Relaxed structures: R3c Ag3AsS3(11-20) on Fd-3m C(111)

1 cell of Ag3AsS3(11-20) on 10 of C(111), with [1-10-1] along [2-31]; the film is strained by +3.3% and −2.9% in the plane and −0.1% along its normal. The learned potential PET-MAD placed the film on the substrate, for up to three pairs of terminations. DFT then relaxed up to 6 Å on each side of the interface, with the rest of the substrate held and the rest of the film rigid, and the same atoms of each slab alone.

The interface (30 Ag, 10 As, 140 C, 10 H and 30 S atoms), relaxed in r2SCAN+rVV10:
220
Lattice="-1.2582 6.5379 0 -7.5494 -4.3586 0 0 0 56" pbc="T T F"
H -7.548 -1.453 7.559
H -5.031 -1.453 7.559
H -6.289 0.726 7.559
H -3.773 0.726 7.559
H -1.257 0.726 7.559
H -7.548 2.905 7.559
H -5.031 2.905 7.559
H -2.515 2.905 7.559
H -3.773 5.085 7.559
H -1.257 5.085 7.559
C -6.291 -3.633 8.659
C -7.549 -1.453 8.659
C -5.032 -1.453 8.659
C -2.516 -1.453 8.659
C -6.291 0.726 8.659
C -3.774 0.726 8.659
C -1.258 0.726 8.659
C -5.032 2.905 8.659
C -2.516 2.905 8.659
C -1.258 5.085 8.659
C -7.549 -2.906 9.143
C -6.29 -0.727 9.143
C -3.774 -0.727 9.143
C -7.549 1.452 9.143
C -5.032 1.452 9.143
C -2.516 1.452 9.143
C -6.29 3.632 9.143
C -3.774 3.632 9.143
C -1.258 3.631 9.143
C -2.516 5.811 9.143
C -7.549 -2.906 10.685
C -5.033 -2.906 10.685
C -6.291 -0.727 10.685
C -3.775 -0.727 10.685
C -1.258 -0.727 10.685
C -7.549 1.453 10.685
C -5.033 1.453 10.685
C -2.516 1.453 10.685
C -3.775 3.632 10.685
C -1.258 3.632 10.685
C -6.291 -2.18 11.198
C -3.774 -2.18 11.198
C -7.549 0 11.198
C -5.033 -0.001 11.198
C -2.516 0 11.198
C -6.291 2.179 11.198
C -3.774 2.179 11.198
C -1.258 2.179 11.198
C -2.516 4.358 11.198
C -1.258 6.537 11.198
C -6.291 -2.179 12.735
C -3.775 -2.179 12.735
C -7.549 0 12.735
C -5.033 0 12.735
C -2.517 0 12.735
C 0 0 12.735
C -6.291 2.179 12.735
C -3.775 2.179 12.735
C -1.258 2.179 12.735
C -2.517 4.359 12.735
C -6.291 -3.632 13.249
C -7.549 -1.453 13.249
C -5.033 -1.453 13.249
C -2.517 -1.453 13.249
C -6.291 0.726 13.249
C -3.775 0.726 13.249
C -1.258 0.726 13.249
C -5.033 2.906 13.249
C -2.517 2.906 13.249
C -1.258 5.085 13.249
C -6.291 -3.632 14.79
C -7.549 -1.453 14.79
C -5.033 -1.453 14.79
C -2.517 -1.453 14.79
C -6.291 0.726 14.79
C -3.775 0.726 14.79
C -1.258 0.726 14.79
C -5.033 2.906 14.79
C -2.517 2.906 14.79
C -1.258 5.085 14.79
C -7.549 -2.906 15.304
C -5.033 -2.906 15.304
C -6.291 -0.726 15.304
C -3.775 -0.726 15.304
C -1.258 -0.726 15.304
C -7.549 1.453 15.304
C -5.033 1.453 15.304
C -2.516 1.453 15.304
C -3.775 3.632 15.304
C -1.258 3.632 15.304
C -7.549 -2.906 16.845
C -5.033 -2.906 16.845
C -6.291 -0.726 16.845
C -3.775 -0.726 16.845
C -1.258 -0.726 16.845
C -7.549 1.453 16.845
C -5.033 1.453 16.845
C -2.516 1.453 16.845
C -3.775 3.632 16.845
C -1.258 3.632 16.845
C -6.291 -2.179 17.359
C -3.775 -2.179 17.359
C -7.549 0 17.359
C -5.033 0 17.359
C -2.517 0 17.359
C 0 0 17.359
C -6.291 2.179 17.359
C -3.775 2.179 17.359
C -1.258 2.179 17.359
C -2.517 4.359 17.359
C -6.289 -2.179 18.906
C -3.781 -2.176 18.915
C -7.544 -0.003 18.9
C -5.029 0.002 18.911
C -2.518 -0.002 18.904
C -8.805 2.177 18.906
C -6.291 2.185 18.91
C -3.777 2.179 18.915
C -1.258 2.176 18.892
C -2.52 4.355 18.909
C -6.294 -3.629 19.416
C -7.544 -1.458 19.396
C -2.523 -1.455 19.413
C -5.04 -1.445 19.434
C -6.284 0.735 19.396
C -3.771 0.726 19.423
C -1.26 0.717 19.381
C -5.034 2.914 19.431
C -2.517 2.903 19.395
C -1.254 5.077 19.381
C -7.558 -1.452 20.948
C -1.254 0.717 20.95
C -6.299 -3.628 21.042
C -5.042 -1.452 21.021
C -6.29 0.746 20.959
C -5.041 2.913 21.022
C -2.494 2.903 20.983
C -3.757 5.09 20.99
C -3.764 0.732 21.07
C -1.254 5.085 21.108
C -1.248 3.633 21.344
C -1.245 -0.717 21.359
C -7.541 1.45 21.35
C -2.487 1.458 21.38
C -7.57 -2.893 21.466
C -5.045 -2.896 21.505
C -6.328 -0.691 21.455
C -3.762 -0.743 21.516
C -5.031 1.455 21.451
C -3.753 3.633 21.474
S -6.722 -0.401 23.258
S -3.603 3.673 23.308
Ag -1.093 1.412 23.366
As -3.865 -1.157 23.598
Ag -5.872 -2.93 23.746
Ag -5.173 1.575 23.677
S -2.725 0.618 24.832
As -1.146 4.897 25.177
S -7.017 1.904 25.549
Ag -3.767 2.361 26.328
S -0.598 3.106 26.435
S -3.759 -2.078 26.697
Ag -1.676 -0.528 26.881
Ag -6.162 -0.529 27.727
Ag -6.741 3.164 27.839
Ag -2.006 3.556 28.43
S -4.356 1.004 28.496
S -8.708 1.842 28.645
Ag -3.302 -1.054 29.225
S -6.593 -1.755 30.204
As -0.707 1.044 30.274
As -5.108 2.136 30.326
S -3.444 3.692 30.401
Ag -7.702 0.036 31.389
S -4.309 0.753 31.958
S -8.756 2.098 32.107
Ag -5.152 -1.895 32.173
Ag -3.125 5.076 32.722
Ag -2.499 1.803 33.233
S -8.131 -1.176 33.85
Ag -5.78 1.377 33.783
S -4.934 4.021 33.999
Ag -7.077 -3.233 34.579
As -4.482 -1.135 35.627
S -2.819 0.424 35.557
As -1.334 4.315 35.679
S -7.218 1.513 35.755
Ag -3.928 2.215 36.743
S -8.084 -1.427 37.311
Ag -1.377 0.284 37.526
S -4.981 4.278 37.461
Ag -6.899 2.896 38.075
Ag -6.274 -0.376 38.587
Ag -2.006 3.556 39.137
S -4.356 1.004 39.203
S -8.708 1.842 39.352
Ag -3.302 -1.054 39.932
S -6.593 -1.755 40.911
As -0.707 1.044 40.981
As -5.108 2.136 41.033
S -3.444 3.692 41.108
Ag -7.702 0.036 42.096
S -4.309 0.753 42.665
S -8.756 2.098 42.814
Ag -5.152 -1.895 42.88
Ag -3.125 5.076 43.428
Ag -2.534 2.078 43.872
Ag -5.882 1.185 44.469
S -4.946 3.916 44.648
S -8.056 -1.172 44.766
Ag -6.994 -3.35 45.189
S -2.706 0.324 45.992
As -4.361 -1.229 46.339
S -7.092 1.502 46.596
As -1.155 4.236 46.732
Ag -3.949 2.219 46.894
Ag -1.39 1.213 47.744
Ag -6.129 -2.879 47.947
S -4.863 4.131 48.086
S -7.819 -1.18 48.538

The slab of Fd-3m C(111) alone (140 C and 10 H atoms), relaxed in r2SCAN+rVV10:
150
Lattice="-1.2582 6.5379 0 -7.5494 -4.3586 0 0 0 28" pbc="T T F"
H -7.548 -1.453 7.022
H -5.031 -1.453 7.022
H -6.289 0.726 7.022
H -3.773 0.726 7.022
H -1.257 0.726 7.022
H -7.548 2.905 7.022
H -5.031 2.905 7.022
H -2.515 2.905 7.022
H -3.773 5.085 7.022
H -1.257 5.085 7.022
C -6.291 -3.633 8.122
C -7.549 -1.453 8.122
C -5.032 -1.453 8.122
C -2.516 -1.453 8.122
C -6.291 0.726 8.122
C -3.774 0.726 8.122
C -1.258 0.726 8.122
C -5.032 2.905 8.122
C -2.516 2.905 8.122
C -1.258 5.085 8.122
C -7.549 -2.906 8.607
C -6.29 -0.727 8.607
C -3.774 -0.727 8.607
C -7.549 1.452 8.607
C -5.032 1.452 8.607
C -2.516 1.452 8.607
C -6.29 3.632 8.607
C -3.774 3.632 8.607
C -1.258 3.631 8.607
C -2.516 5.811 8.607
C -7.549 -2.906 10.148
C -5.033 -2.906 10.148
C -6.291 -0.727 10.148
C -3.775 -0.727 10.148
C -1.258 -0.727 10.148
C -7.549 1.453 10.148
C -5.033 1.453 10.148
C -2.516 1.453 10.148
C -3.775 3.632 10.148
C -1.258 3.632 10.148
C -6.291 -2.18 10.661
C -3.774 -2.18 10.661
C -7.549 0 10.661
C -5.033 -0.001 10.661
C -2.516 0 10.661
C -6.291 2.179 10.661
C -3.774 2.179 10.661
C -1.258 2.179 10.661
C -2.516 4.358 10.661
C -1.258 6.537 10.661
C -6.291 -2.179 12.198
C -3.775 -2.179 12.198
C -7.549 0 12.198
C -5.033 0 12.198
C -2.517 0 12.198
C 0 0 12.198
C -6.291 2.179 12.198
C -3.775 2.179 12.198
C -1.258 2.179 12.198
C -2.517 4.359 12.198
C -6.291 -3.632 12.712
C -7.549 -1.453 12.712
C -5.033 -1.453 12.712
C -2.517 -1.453 12.712
C -6.291 0.726 12.712
C -3.775 0.726 12.712
C -1.258 0.726 12.712
C -5.033 2.906 12.712
C -2.517 2.906 12.712
C -1.258 5.085 12.712
C -6.291 -3.632 14.253
C -7.549 -1.453 14.253
C -5.033 -1.453 14.253
C -2.517 -1.453 14.253
C -6.291 0.726 14.253
C -3.775 0.726 14.253
C -1.258 0.726 14.253
C -5.033 2.906 14.253
C -2.517 2.906 14.253
C -1.258 5.085 14.253
C -7.549 -2.906 14.767
C -5.033 -2.906 14.767
C -6.291 -0.726 14.767
C -3.775 -0.726 14.767
C -1.258 -0.726 14.767
C -7.549 1.453 14.767
C -5.033 1.453 14.767
C -2.516 1.453 14.767
C -3.775 3.632 14.767
C -1.258 3.632 14.767
C -7.549 -2.906 16.308
C -5.033 -2.906 16.308
C -6.291 -0.726 16.308
C -3.775 -0.726 16.308
C -1.258 -0.726 16.308
C -7.549 1.453 16.308
C -5.033 1.453 16.308
C -2.516 1.453 16.308
C -3.775 3.632 16.308
C -1.258 3.632 16.308
C -6.291 -2.179 16.821
C -3.775 -2.179 16.821
C -7.549 0 16.821
C -5.033 0 16.821
C -2.517 0 16.821
C 0 0 16.821
C -6.291 2.179 16.821
C -3.775 2.179 16.821
C -1.258 2.179 16.821
C -2.517 4.359 16.821
C -7.547 -4.357 18.379
C -6.293 -2.183 18.378
C -3.777 -2.179 18.379
C -7.55 0.001 18.375
C -5.031 0.001 18.375
C -2.513 -0.004 18.379
C -6.286 2.177 18.379
C -3.772 2.175 18.377
C -1.256 2.179 18.376
C -2.515 4.359 18.378
C -7.548 -1.451 18.858
C -5.036 -1.452 18.86
C -6.289 0.724 18.858
C -3.771 0.723 18.859
C -1.257 0.728 18.858
C -7.545 2.904 18.863
C -5.028 2.907 18.86
C -2.514 2.906 18.86
C -3.775 5.081 18.864
C -1.257 5.085 18.86
C -7.544 -1.45 20.546
C -2.509 -1.449 20.544
C -6.285 0.727 20.547
C -3.768 0.729 20.549
C -1.256 0.731 20.548
C -7.542 2.908 20.546
C -5.028 2.908 20.549
C -2.514 2.911 20.548
C -1.253 5.085 20.549
C -5.024 -1.45 20.551
C -7.542 -2.905 20.812
C -6.284 -0.726 20.814
C -3.764 -0.722 20.816
C -1.251 -0.721 20.812
C -7.543 1.455 20.814
C -5.026 1.455 20.814
C -2.511 1.459 20.815
C -6.285 3.635 20.817
C -3.771 3.638 20.814
C -1.252 3.632 20.816

The strained slab of R3c Ag3AsS3(11-20) alone (30 Ag, 10 As and 30 S atoms), relaxed in r2SCAN+rVV10:
70
Lattice="-1.2582 6.5379 0 -7.5494 -4.3586 0 0 0 40.32" pbc="T T F"
S -4.635 4.108 7.289
S -7.946 -1.489 7.733
Ag -2.94 2.4 7.885
Ag -5.765 2.152 8.073
Ag -7.04 -3.398 8.953
As -4.26 -1.358 9.078
S -2.63 0.247 9.214
As -1.156 4.061 9.461
S -7.042 1.229 9.842
Ag -3.787 1.935 10.637
S -4.858 4.12 11.037
S -8.058 -1.686 11.167
Ag -1.443 -0.092 11.358
Ag -6.889 3.022 11.921
Ag -6.195 -0.582 12.372
Ag -1.952 3.414 12.938
S -4.303 0.862 13.005
S -8.655 1.7 13.153
Ag -3.249 -1.196 13.733
S -6.54 -1.896 14.712
As -0.654 0.903 14.782
As -5.055 1.994 14.834
S -3.39 3.55 14.909
Ag -7.649 -0.106 15.898
S -4.256 0.611 16.466
S -8.702 1.957 16.616
Ag -5.099 -2.036 16.681
Ag -3.071 4.934 17.23
Ag -2.446 1.662 17.742
Ag -5.727 1.235 18.292
S -8.078 -1.317 18.358
S -4.88 3.88 18.507
Ag -7.024 -3.375 19.087
As -4.428 -1.277 20.136
S -2.765 0.283 20.066
As -1.28 4.173 20.188
S -7.165 1.371 20.263
Ag -3.874 2.073 21.251
S -8.031 -1.568 21.82
Ag -1.324 0.143 22.035
S -4.928 4.136 21.969
Ag -6.846 2.755 22.583
Ag -6.221 -0.518 23.095
Ag -1.952 3.414 23.645
S -4.303 0.862 23.712
S -8.655 1.7 23.86
Ag -3.249 -1.196 24.441
S -6.54 -1.896 25.419
As -0.654 0.903 25.489
As -5.055 1.994 25.541
S -3.39 3.55 25.616
Ag -7.649 -0.106 26.605
S -4.256 0.611 27.173
S -8.702 1.957 27.323
Ag -5.099 -2.036 27.388
Ag -3.071 4.934 27.937
Ag -2.481 1.937 28.38
Ag -5.828 1.043 28.978
S -4.893 3.774 29.157
S -8.003 -1.314 29.274
Ag -6.94 -3.492 29.698
S -2.653 0.183 30.5
As -4.308 -1.371 30.848
S -7.039 1.36 31.104
As -1.101 4.095 31.24
Ag -3.895 2.078 31.402
Ag -1.337 1.072 32.252
Ag -6.076 -3.021 32.455
S -4.81 3.99 32.595
S -7.766 -1.322 33.047
